Relaxed structures: In0.0625Ga0.9375As0.5625Sb0.4375/Al0.75Ga0.25As0.5Sb0.5 on InP(001)

Each layer is strained to the substrate's lattice, and an alloy is one quasirandom cell.

A superlattice of the two layers (Al18As27Ga28In2Sb21), relaxed in r2SCAN:
96
Lattice="8.3226 0 0 0 8.3226 0 0 0 35.3595" pbc="T T T"
Ga 4.251 4.22 0.698
Ga 8.202 4.167 0.79
Ga 4.148 8.279 0.791
In 0.023 8.31 0.898
Sb 2.097 4.163 2.221
As 6.196 4.164 2.237
As 2.212 0 2.317
As 6.119 8.318 2.275
Ga 6.142 6.253 3.63
Ga 2.119 2.001 3.737
Ga 6.19 2.062 3.662
Ga 2.189 6.325 3.712
As 8.306 2.018 5.056
As 4.171 2.051 5.115
As 4.183 6.276 5.126
Sb 8.31 6.275 5.134
Ga 4.165 4.159 6.397
Ga 8.32 4.021 6.485
Ga 4.173 0.012 6.572
Ga 8.309 0.111 6.654
As 2.109 0.047 8.017
As 6.211 0.048 8.004
Sb 2.123 4.127 7.997
Sb 6.201 4.126 8.001
Ga 2.098 6.335 9.432
Ga 6.224 6.355 9.403
Ga 2.204 2 9.549
Ga 6.124 1.979 9.522
As 4.184 2.016 11.035
Sb 8.306 2.095 10.968
Sb 8.302 6.224 10.96
Sb 4.18 6.29 11.033
Ga 4.242 4.043 12.444
Ga 4.175 0.105 12.599
Ga 8.209 4.157 12.55
In 8.316 8.32 12.736
Sb 2.104 4.131 13.981
As 6.189 4.12 13.989
As 2.219 0.047 14.1
As 6.107 0.032 14.13
Ga 6.105 6.214 15.386
Ga 2.225 6.327 15.432
Ga 6.22 2.096 15.51
Ga 2.095 2.011 15.56
Sb 8.32 6.26 16.824
As 4.161 2.08 16.927
As 8.319 2.05 16.92
As 4.169 6.242 16.917
Ga 4.184 0.007 18.308
Al 0.098 4.084 18.317
Al 4.089 4.155 18.263
Al 8.305 0.063 18.396
As 2.116 4.171 19.733
As 2.112 8.316 19.709
Sb 6.23 4.159 19.799
As 6.215 8.318 19.758
Al 2.114 2.074 21.065
Al 2.164 6.256 21.134
Ga 6.22 1.958 21.233
Al 6.143 6.368 21.27
Sb 0.052 2.032 22.707
Sb 0.035 6.287 22.709
As 4.113 6.291 22.675
Sb 4.12 2.056 22.756
Ga 4.155 4.297 24.143
Al 8.321 4.16 24.241
Ga 4.061 8.209 24.25
Al 0.134 8.318 24.37
Sb 2.118 4.19 25.785
Sb 6.198 4.205 25.79
As 2.13 8.273 25.795
Sb 6.213 8.286 25.781
Al 2.195 1.956 27.216
Al 6.104 2.074 27.336
Al 2.091 6.347 27.328
Al 6.241 6.256 27.447
As 4.104 2.038 28.762
Sb 0.031 2.054 28.756
As 0.045 6.286 28.758
As 4.123 6.278 28.75
Al 4.046 4.165 30.06
Al 0.13 4.287 30.19
Ga 4.142 8.31 30.198
Al 0.014 8.212 30.296
As 2.143 4.214 31.615
Sb 6.197 4.194 31.576
As 6.207 8.268 31.601
As 2.111 8.282 31.659
Al 2.098 2.102 32.936
Ga 6.237 1.975 32.985
Al 2.224 6.233 33.096
Al 6.084 6.338 33.134
Sb 0.002 2.126 34.526
Sb 8.313 6.189 34.52
Sb 4.169 2.057 34.561
As 4.155 6.279 34.661
